Relaxed point defects in GaAl3N4 (P3m1)

Each is one defect in a periodic cell, named by the atoms that it adds and removes. Nearby atoms may have rearranged, and its site needn't be the most stable one. Unless it was free, the lattice is the bulk crystal's, which may come from another functional.

One interstitial Cu atom (Al36CuGa12N48, charge +1), relaxed in r2SCAN:
97
Lattice="0 0 10.0739 9.3754 5.4129 0 0 10.8258 0" pbc="T T T"
Cu 0 10.818 1.244
N 1.568 4.51 1.948
N 4.686 4.513 1.948
N 0.001 7.186 1.949
N 3.124 7.212 1.948
N 6.226 7.23 1.949
N 4.691 9.927 1.948
N 7.81 9.922 1.948
N 3.151 12.642 1.949
N 6.253 12.625 1.948
N 0.002 1.843 1.977
N 1.601 9.901 1.979
N 7.776 15.312 1.979
Al 0.001 3.637 2.537
Al 3.13 3.617 2.531
Al 1.57 6.304 2.532
Al 4.677 6.312 2.532
Al 3.154 9.004 2.538
Al 6.246 9.03 2.531
Al 4.7 11.725 2.532
Al 7.806 11.717 2.532
Al 6.222 14.416 2.539
Al 7.727 6.362 2.609
Al 0 8.919 2.611
Al 1.649 11.776 2.609
N 0 3.613 4.428
N 3.125 3.608 4.422
N 1.563 6.312 4.422
N 4.687 6.314 4.423
N 3.131 9.017 4.43
N 6.251 9.021 4.422
N 4.689 11.727 4.423
N 7.813 11.725 4.423
N 6.245 14.43 4.43
N 7.804 6.318 4.465
N 0 9.009 4.466
N 1.572 11.731 4.465
Al 0.001 1.816 5.026
Al 1.568 4.511 5.015
Al 4.683 4.513 5.015
Al 0.001 7.192 5.032
Al 3.125 7.209 5.015
Al 6.231 7.227 5.032
Al 1.575 9.915 5.027
Al 4.694 9.926 5.014
Al 7.808 9.924 5.015
Al 3.145 12.64 5.032
Al 6.252 12.622 5.015
Al 7.802 15.328 5.027
N 0.001 1.811 6.917
N 1.568 4.513 6.904
N 4.683 4.511 6.904
N 0.001 7.203 6.914
N 3.128 7.21 6.904
N 6.241 7.221 6.913
N 1.57 9.918 6.918
N 4.694 9.924 6.904
N 7.809 9.926 6.904
N 3.136 12.634 6.913
N 6.249 12.623 6.904
N 7.807 15.331 6.918
Al 0 3.63 7.469
Al 3.124 3.612 7.492
Al 1.568 6.312 7.493
Al 4.685 6.309 7.493
Al 7.804 6.319 7.467
Al 0 9.008 7.467
Al 3.145 9.009 7.469
Al 6.252 9.024 7.492
Al 1.572 11.732 7.467
Al 4.69 11.722 7.493
Al 7.808 11.726 7.493
Al 6.232 14.421 7.469
N 3.116 3.607 9.387
N 0 3.664 9.363
N 1.567 6.321 9.388
N 4.692 6.306 9.388
N 7.801 6.32 9.366
N 0 9.007 9.366
N 3.176 8.991 9.363
N 6.26 9.02 9.387
N 1.574 11.733 9.366
N 4.683 11.719 9.388
N 7.809 11.734 9.388
N 6.2 14.403 9.363
Ga 0.001 1.889 9.942
Ga 1.639 9.879 9.94
Ga 7.738 15.292 9.939
Ga 1.572 4.525 10.058
Ga 4.669 4.509 10.058
Ga 0.001 7.207 10.053
Ga 3.135 7.199 10.058
Ga 6.243 7.221 10.053
Ga 4.708 9.922 10.058
Ga 7.804 9.938 10.058
Ga 3.134 12.634 10.053
Ga 6.242 12.612 10.058

One interstitial Cu atom (Al36CuGa12N48, charge +3, atomic moments summing to 1.7 μB), loosely relaxed in r2SCAN:
97
Lattice="0 0 10.0739 9.3754 5.4129 0 0 10.8258 0" pbc="T T T"
Ga 3.127 1.806 0.024
Ga 4.639 4.502 0.007
Ga 1.575 4.553 0.012
Ga 3.154 7.179 0.01
Ga 6.229 7.223 0.023
Ga 4.729 9.914 0.01
Ga 7.79 9.967 0.013
Ga 6.216 12.591 0.007
Ga 9.369 12.605 0.021
Cu 0.008 0.009 0.922
N 7.86 4.537 1.935
N 1.546 9.932 1.949
N 0 1.797 1.952
N 3.146 1.817 1.969
N 1.569 4.504 1.962
N 4.702 4.519 1.959
N 0.003 7.194 1.968
N 3.121 7.22 1.96
N 6.233 7.232 1.97
N 4.683 9.933 1.961
N 7.811 9.918 1.963
N 6.263 12.638 1.958
Al 6.24 3.603 2.546
Al 1.635 0.947 2.623
Al 0.002 3.634 2.559
Al 3.138 3.619 2.559
Al 1.57 6.304 2.559
Al 4.678 6.322 2.559
Al 7.746 6.371 2.626
Al 0.013 8.935 2.626
Al 3.146 9.013 2.554
Al 6.242 9.034 2.561
Al 4.701 11.735 2.559
Al 7.813 11.717 2.559
N 0.001 3.604 4.442
N 3.128 3.607 4.442
N 6.264 3.617 4.43
N 1.562 6.316 4.44
N 4.69 6.318 4.44
N 3.12 9.027 4.438
N 6.25 9.02 4.442
N 4.687 11.732 4.441
N 7.816 11.728 4.44
N 1.565 0.905 4.476
N 7.812 6.319 4.478
N 0.002 9.019 4.478
Al 3.139 1.812 5.047
Al 1.571 4.516 5.025
Al 4.684 4.517 5.021
Al 7.809 4.509 5.048
Al 0.001 7.199 5.044
Al 3.125 7.211 5.024
Al 6.235 7.226 5.047
Al 1.573 9.921 5.05
Al 4.696 9.93 5.025
Al 7.806 9.927 5.027
Al 6.254 12.624 5.021
Al 0.002 1.815 5.051
N 3.115 1.798 6.947
N 1.569 4.52 6.913
N 4.676 4.508 6.91
N 0.001 7.214 6.938
N 3.133 7.207 6.912
N 6.251 7.217 6.942
N 4.701 9.923 6.913
N 7.807 9.934 6.914
N 6.243 12.62 6.91
N 7.802 15.329 6.95
N 9.374 7.231 6.953
N 1.574 9.915 6.952
Al 1.553 0.897 7.483
Al 3.116 3.61 7.492
Al 6.211 3.585 7.451
Al 0 3.655 7.456
Al 1.573 6.319 7.492
Al 4.687 6.304 7.492
Al 7.81 6.316 7.473
Al 0 9.014 7.469
Al 3.166 8.998 7.456
Al 6.259 9.027 7.496
Al 4.685 11.718 7.491
Al 7.804 11.732 7.492
N 3.092 3.595 9.398
N -0.001 3.744 9.355
N 1.575 6.346 9.399
N 4.712 6.29 9.398
N 7.829 6.308 9.422
N 0.005 9.027 9.412
N 3.24 8.955 9.354
N 6.282 9.014 9.401
N 4.659 11.706 9.397
N 7.803 11.758 9.398
N 6.143 14.371 9.353
N 1.521 0.879 9.45
Ga 9.355 7.433 9.941
Ga 1.731 9.798 9.931
Ga 7.647 15.232 9.913

One interstitial Cu atom (Al36CuGa12N48, charge -1), loosely relaxed in r2SCAN:
97
Lattice="0 0 10.0739 9.3754 5.4129 0 0 10.8258 0" pbc="T T T"
Cu 0.313 0.188 1.359
N 3.161 1.824 1.961
N 1.566 4.516 1.959
N 4.704 4.529 1.956
N 7.821 4.515 1.988
N 0.01 7.219 1.954
N 3.128 7.234 1.957
N 6.258 7.224 1.953
N 4.695 9.923 1.959
N 7.83 9.917 1.957
N 6.275 12.634 1.956
Al 3.143 3.637 2.519
Al 6.249 3.607 2.533
Al 1.576 6.321 2.534
Al 4.686 6.327 2.53
Al 6.263 9.029 2.534
Al 4.722 11.729 2.519
Al 7.823 11.72 2.53
N 0.032 1.807 2.588
Al 0.012 3.644 2.61
Al 3.161 9.013 2.606
N 1.581 9.948 2.563
Al 7.751 6.335 2.664
Al 9.363 14.37 2.662
Al 1.732 11.823 2.846
N 3.14 3.644 4.411
N 6.219 3.59 4.425
N 1.578 6.328 4.428
N 4.679 6.311 4.421
N 6.269 9.029 4.428
N 4.727 11.723 4.41
N 7.805 11.724 4.421
N 0.004 3.723 4.496
N 7.718 6.277 4.525
N 3.222 8.97 4.492
N 9.299 14.374 4.523
N 1.667 11.783 4.7
Al 9.343 7.262 4.862
Al 1.586 9.872 4.873
Al 3.249 1.875 5.047
Al 1.584 4.533 5.044
Al 4.695 4.528 5.03
Al 7.763 4.481 5.04
Al 3.138 7.201 5.05
Al 6.201 7.238 5.038
Al 4.716 9.931 5.043
Al 6.268 12.628 5.03
Al 9.369 12.578 5.038
Al 7.805 9.944 5.05
N 9.329 7.243 6.797
N 1.561 9.869 6.803
N 3.259 1.881 6.87
N 1.586 4.501 6.934
N 4.704 4.536 6.928
N 0.004 7.149 6.902
N 3.117 7.202 6.939
N 6.193 7.256 6.901
N 4.69 9.948 6.934
N 7.795 9.924 6.939
N 6.28 12.631 6.928
N 7.784 15.318 6.893
Al 1.61 0.93 7.116
Al 7.779 6.322 7.36
Al 9.365 14.401 7.365
Al 3.152 3.62 7.527
Al 6.255 3.611 7.52
Al 1.563 6.298 7.522
Al 4.681 6.329 7.529
Al 3.107 9.03 7.464
Al 6.235 9.031 7.522
Al 9.374 9 7.46
Al 4.711 11.745 7.527
Al 7.821 11.715 7.529
N 1.71 0.987 8.96
N 7.705 6.306 9.22
N 9.316 14.348 9.227
N 3.141 3.622 9.418
N 6.253 3.61 9.413
N 1.554 6.292 9.411
N 4.661 6.334 9.417
N 3.08 9.046 9.386
N 6.226 9.026 9.411
N 9.373 8.972 9.383
N 4.708 11.735 9.418
N 7.816 11.696 9.417
Ga 0.056 1.65 9.737
Ga 1.458 10.052 9.739
Ga 3.091 1.785 10.007
Ga 7.861 4.54 9.995
Ga 0 7.222 10.043
Ga 6.255 7.214 10.041
Ga 1.551 4.481 10.064
Ga 4.699 4.524 10.069
Ga 3.093 7.243 10.065
Ga 4.657 9.929 10.065
Ga 7.82 9.883 10.064
Ga 6.267 12.633 10.069

One interstitial Cu atom (Al36CuGa12N48, charge -3), loosely relaxed in r2SCAN:
97
Lattice="0 0 10.0739 9.3754 5.4129 0 0 10.8258 0" pbc="T T T"
Cu 0.231 10.934 1.39
N 1.577 4.517 1.948
N 0.013 7.22 1.94
N 7.834 9.905 1.93
N 4.696 4.516 1.958
N 7.797 4.504 2.006
N 3.137 7.233 1.956
N 6.255 7.211 1.961
N 4.699 9.911 1.961
N 3.149 12.625 1.98
N 6.27 12.624 1.955
Al 0.026 3.519 2.493
Al 3.134 3.614 2.511
Al 1.576 6.317 2.516
Al 4.684 6.314 2.531
Al 6.274 9.017 2.519
Al 4.715 11.718 2.52
Al 7.833 11.707 2.507
Al 6.244 14.421 2.537
Al 7.733 6.307 2.705
Al 0.011 8.962 2.667
Al 3.192 8.99 2.663
N 0.022 1.697 2.848
N 1.628 9.897 2.821
Al 1.722 11.762 2.875
N 3.153 3.634 4.4
N 1.582 6.338 4.407
N 4.67 6.29 4.424
N 6.277 9.013 4.41
N 4.741 11.709 4.414
N 7.799 11.723 4.394
N 6.204 14.397 4.43
N 0.009 3.739 4.451
N 9.259 14.349 4.545
N 7.651 6.244 4.564
N 3.295 8.925 4.551
Al 9.348 7.238 4.809
Al 1.61 9.854 4.83
N 1.714 11.776 4.767
Al 1.587 4.529 4.99
Al 4.693 4.516 5.034
Al 7.812 9.939 4.995
Al 6.273 12.618 5.029
Al 9.364 12.563 5.025
Al 7.742 4.47 5.053
Al 3.144 7.175 5.068
Al 6.184 7.229 5.053
Al 4.746 9.925 5.061
Al 3.261 12.693 5.06
N 9.314 7.261 6.738
N 1.564 9.854 6.774
N 3.267 1.885 6.887
N 1.618 4.514 6.869
N 4.709 4.536 6.933
N 7.78 4.504 6.903
N 0.007 7.128 6.885
N 3.123 7.189 6.949
N 6.192 7.26 6.92
N 7.758 9.946 6.869
N 4.7 9.96 6.944
N 6.279 12.64 6.93
Al 1.584 0.933 7.101
Al 9.37 9.036 7.337
Al 9.371 14.398 7.331
Al 7.814 6.344 7.39
Al 3.103 9.035 7.447
Al 3.145 3.621 7.524
Al 6.262 3.62 7.532
Al 1.564 6.285 7.522
Al 4.688 6.329 7.545
Al 6.242 9.039 7.523
Al 7.822 11.712 7.521
Al 4.706 11.754 7.544
N 1.617 1.004 8.948
N 7.775 6.348 9.249
N 9.354 9.206 9.159
N 9.305 14.341 9.165
N 3.1 9.052 9.347
N 3.135 3.629 9.412
N 6.253 3.634 9.42
N 1.573 6.32 9.411
N 4.678 6.341 9.429
N 6.227 9.035 9.411
N 7.792 11.738 9.408
N 4.68 11.755 9.432
Ga 1.45 10.068 9.797
Ga 0.094 1.924 9.942
Ga 2.999 1.772 10.011
Ga 1.521 4.481 10.04
Ga 7.899 4.563 9.965
Ga 6.298 7.213 10.045
Ga 0.002 7.251 10.019
Ga 7.832 9.911 10.027
Ga 4.688 4.528 10.071
Ga 3.106 7.271 10.056
Ga 4.648 9.937 10.058
Ga 6.248 12.652 10.068

One interstitial Cu atom (Al36CuGa12N48, charge -2, atomic moments summing to 0.7 μB), loosely relaxed in r2SCAN:
97
Lattice="0 0 10.0739 9.3754 5.4129 0 0 10.8258 0" pbc="T T T"
Cu 0.261 0.157 1.383
N 0.01 7.221 1.949
N 3.13 7.239 1.949
N 7.836 9.915 1.948
N 3.15 1.818 1.968
N 1.562 4.517 1.953
N 4.699 4.526 1.955
N 7.818 4.514 1.987
N 6.259 7.224 1.95
N 4.694 9.92 1.954
N 6.27 12.632 1.955
Al 3.136 3.63 2.516
Al 6.25 3.608 2.529
Al 1.577 6.325 2.524
Al 4.687 6.327 2.523
Al 6.267 9.029 2.524
Al 4.712 11.727 2.516
Al 7.823 11.721 2.523
Al 0.014 3.642 2.625
Al 3.165 9.015 2.627
Al 7.755 6.34 2.673
N 1.59 9.944 2.75
Al 9.373 14.373 2.668
N 0.031 1.811 2.754
Al 1.719 11.814 2.868
N 3.142 3.647 4.409
N 6.209 3.585 4.421
N 1.581 6.336 4.418
N 4.677 6.303 4.414
N 6.277 9.027 4.418
N 4.73 11.723 4.409
N 7.797 11.725 4.413
N 0.005 3.763 4.513
N 7.687 6.262 4.537
N 3.263 8.948 4.514
N 9.268 14.354 4.535
N 1.685 11.797 4.745
Al 9.343 7.268 4.821
Al 1.592 9.869 4.823
Al 1.591 4.543 5.043
Al 4.695 4.526 5.028
Al 7.751 4.475 5.041
Al 3.144 7.192 5.049
Al 6.193 7.236 5.038
Al 4.73 9.933 5.044
Al 7.8 9.952 5.048
Al 6.267 12.628 5.028
Al 9.364 12.571 5.036
Al 3.253 1.878 5.057
N 9.317 7.251 6.765
N 1.563 9.855 6.765
N 3.263 1.884 6.882
N 1.598 4.506 6.926
N 4.705 4.534 6.928
N 7.781 4.492 6.891
N 0.006 7.14 6.899
N 3.12 7.188 6.931
N 6.187 7.26 6.901
N 7.783 9.934 6.929
N 4.701 9.957 6.928
N 6.279 12.634 6.928
Al 1.596 0.921 7.092
Al 9.373 14.406 7.35
Al 7.788 6.328 7.351
Al 3.109 9.029 7.429
Al 9.373 9.005 7.425
Al 3.151 3.617 7.533
Al 6.258 3.613 7.522
Al 1.566 6.297 7.523
Al 4.684 6.327 7.532
Al 6.236 9.033 7.523
Al 4.708 11.747 7.533
Al 7.821 11.719 7.531
N 1.671 11.786 8.94
N 7.718 6.303 9.202
N 9.314 14.355 9.199
N 3.127 9.017 9.325
N 9.372 9.031 9.318
N 3.134 3.613 9.422
N 6.251 3.609 9.412
N 1.559 6.304 9.411
N 4.674 6.323 9.419
N 6.238 9.024 9.412
N 4.695 11.735 9.422
N 7.811 11.712 9.418
Ga 0.062 1.705 9.799
Ga 1.498 10.025 9.801
Ga 3.042 1.757 10.003
Ga 7.871 4.544 9.973
Ga 0.003 7.247 10.033
Ga 6.28 7.204 10.034
Ga 7.83 9.893 10.049
Ga 1.543 4.485 10.051
Ga 4.694 4.514 10.068
Ga 3.108 7.247 10.05
Ga 4.656 9.921 10.052
Ga 6.256 12.634 10.068

One interstitial Cu atom (Al36CuGa12N48, atomic moments summing to 0.7 μB), relaxed in r2SCAN:
97
Lattice="0 0 10.0739 9.3754 5.4129 0 0 10.8258 0" pbc="T T T"
Cu 9.374 16.236 1.316
N 1.568 4.509 1.95
N 4.686 4.513 1.949
N 0.001 7.186 1.946
N 3.124 7.212 1.949
N 6.226 7.23 1.946
N 4.691 9.926 1.95
N 7.81 9.922 1.949
N 3.151 12.643 1.947
N 6.253 12.624 1.95
N 0.001 1.85 2.093
N 1.605 9.899 2.094
N 7.772 15.311 2.094
Al 0 3.643 2.55
Al 3.13 3.619 2.526
Al 1.572 6.304 2.526
Al 4.675 6.31 2.526
Al 6.247 9.032 2.525
Al 4.701 11.723 2.526
Al 7.804 11.716 2.525
Al 7.723 6.365 2.634
Al 0 8.915 2.634
Al 3.157 9.002 2.55
Al 1.653 11.778 2.633
Al 6.219 14.414 2.55
N 0 3.637 4.442
N 3.125 3.614 4.418
N 1.569 6.31 4.418
N 4.682 6.309 4.418
N 3.152 9.005 4.442
N 6.251 9.027 4.418
N 4.694 11.723 4.419
N 7.807 11.723 4.418
N 6.225 14.418 4.442
N 7.788 6.328 4.488
N 0 8.991 4.489
N 1.588 11.741 4.488
Al 0.001 1.828 4.999
Al 1.57 4.513 5.023
Al 4.682 4.513 5.022
Al 0.001 7.175 5.025
Al 3.126 7.208 5.023
Al 6.216 7.236 5.025
Al 1.585 9.91 4.999
Al 4.695 9.926 5.023
Al 7.807 9.926 5.023
Al 3.161 12.648 5.026
Al 6.251 12.621 5.023
Al 7.792 15.323 5
N 0.001 1.813 6.882
N 1.571 4.504 6.913
N 4.689 4.517 6.913
N 0.001 7.172 6.892
N 3.118 7.211 6.913
N 6.212 7.237 6.892
N 1.573 9.916 6.882
N 4.688 9.93 6.913
N 7.806 9.917 6.913
N 3.164 12.65 6.892
N 6.259 12.624 6.913
N 7.804 15.33 6.883
Al 7.79 6.327 7.405
Al 0 8.993 7.405
Al 1.587 11.74 7.404
Al 0 3.608 7.482
Al 3.134 3.611 7.501
Al 1.563 6.304 7.502
Al 4.68 6.317 7.501
Al 3.126 9.019 7.482
Al 6.243 9.024 7.502
Al 4.696 11.73 7.501
Al 7.813 11.717 7.501
Al 6.249 14.432 7.481
N 7.735 6.359 9.266
N 0.001 8.929 9.265
N 1.643 11.772 9.264
N 0 3.603 9.382
N 3.14 3.618 9.393
N 1.566 6.295 9.393
N 4.671 6.32 9.392
N 3.122 9.022 9.383
N 6.236 9.031 9.393
N 4.705 11.732 9.393
N 7.811 11.708 9.392
N 6.253 14.434 9.382
Ga 0.002 1.773 9.925
Ga 1.537 9.938 9.925
Ga 7.839 15.349 9.924
Ga 0.001 7.197 10.039
Ga 6.234 7.225 10.039
Ga 3.143 12.638 10.039
Ga 1.566 4.495 10.058
Ga 4.699 4.518 10.057
Ga 3.113 7.22 10.057
Ga 4.678 9.931 10.057
Ga 7.811 9.908 10.057
Ga 6.264 12.632 10.058

One interstitial Cu atom (Al36CuGa12N48, charge +2, atomic moments summing to 0.9 μB), relaxed in r2SCAN:
97
Lattice="0 0 10.0739 9.3754 5.4129 0 0 10.8258 0" pbc="T T T"
Ga 1.561 4.53 0.002
Ga 4.698 4.535 0.003
Ga 3.121 7.194 0.007
Ga 6.258 7.22 0.003
Ga 9.345 7.241 0.007
Ga 7.827 9.932 0.001
Ga 6.293 12.663 0.011
Ga 3.14 1.917 0.086
Ga 1.465 9.874 0.089
Ga 4.783 9.897 0.086
N 0.008 1.81 1.956
N 3.127 1.818 2.002
N 1.567 4.521 1.959
N 4.685 4.523 1.959
N 7.814 4.522 1.955
N 0.001 7.228 1.954
N 3.126 7.236 1.958
N 6.253 7.233 1.959
N 1.558 9.931 2.003
N 4.692 9.934 2.003
N 7.813 9.93 1.959
N 6.253 12.642 1.966
Al 0.003 3.626 2.536
Al 6.25 3.628 2.537
Al 1.556 6.324 2.536
Al 4.695 6.325 2.537
Al 7.808 6.321 2.536
Al 7.82 11.734 2.537
Al 1.556 0.917 2.569
Al 3.126 3.638 2.567
Al 3.127 9.024 2.57
Al 6.267 9.024 2.568
Al 4.701 11.747 2.569
Al 9.353 14.432 2.56
N 6.252 3.63 4.424
N 1.556 6.314 4.423
N 4.69 6.316 4.424
N 7.8 6.326 4.422
N 9.368 9.039 4.424
N 7.823 11.735 4.423
N 9.365 14.439 4.442
N 1.551 0.915 4.463
N 3.124 3.615 4.456
N 3.122 9.021 4.464
N 6.244 9.034 4.458
N 4.697 11.744 4.466
Al 3.124 1.813 5.018
Al 1.554 4.516 5.022
Al 4.693 4.517 5.024
Al 7.808 4.528 5.02
Al 0.004 7.22 5.02
Al 3.123 7.187 4.988
Al 6.242 7.222 5.022
Al 9.341 7.245 4.987
Al 1.546 9.924 5.005
Al 4.685 9.935 5.02
Al 7.812 9.941 5.024
Al 6.286 12.661 4.985
N 1.554 4.499 6.918
N 4.692 4.502 6.92
N 7.82 4.539 6.915
N 3.122 7.144 6.882
N 0.019 7.224 6.915
N 6.227 7.231 6.918
N 9.304 7.266 6.881
N 1.55 9.926 6.907
N 4.664 9.948 6.948
N 7.798 9.946 6.92
N 3.125 12.617 6.944
N 6.33 12.686 6.879
Al 1.433 0.959 7.37
Al 3.099 8.893 7.372
Al 4.826 11.821 7.395
Al 3.122 3.626 7.508
Al 6.27 3.644 7.498
Al 1.552 6.293 7.495
Al 4.693 6.299 7.496
Al 7.781 6.332 7.494
Al 6.254 9.026 7.508
Al 9.355 9.049 7.495
Al 7.845 11.742 7.497
Al 9.359 14.435 7.496
Cu 3.14 10.843 8.581
N 0.015 3.611 9.393
N 3.131 3.644 9.4
N 6.247 3.625 9.392
N 1.564 6.33 9.391
N 4.69 6.342 9.393
N 7.822 6.323 9.391
N 3.123 9.041 9.384
N 6.273 9.021 9.4
N 1.574 11.725 9.382
N 7.818 11.728 9.392
N 4.727 11.762 9.401
N 9.352 14.43 9.393
Ga 7.799 4.524 10.072
Ga 9.371 12.626 10.072
